Relaxed crystal structures

RhVO4 (C2/m), relaxed in r2SCAN:
{"group": "C2/m", "cell": {"a": 9.137, "b": 6.001, "c": 4.474, "beta": 88.11}, "sites": [["Rh", "4g", 0, 0.7495, 0], ["V", "4i", 0.2687, 0, 0.5446], ["O", "8j", 0.1576, 0.2599, 0.2996], ["O", "4i", 0.4002, 0, 0.2139], ["O", "4i", 0.1007, 0, 0.787]]}
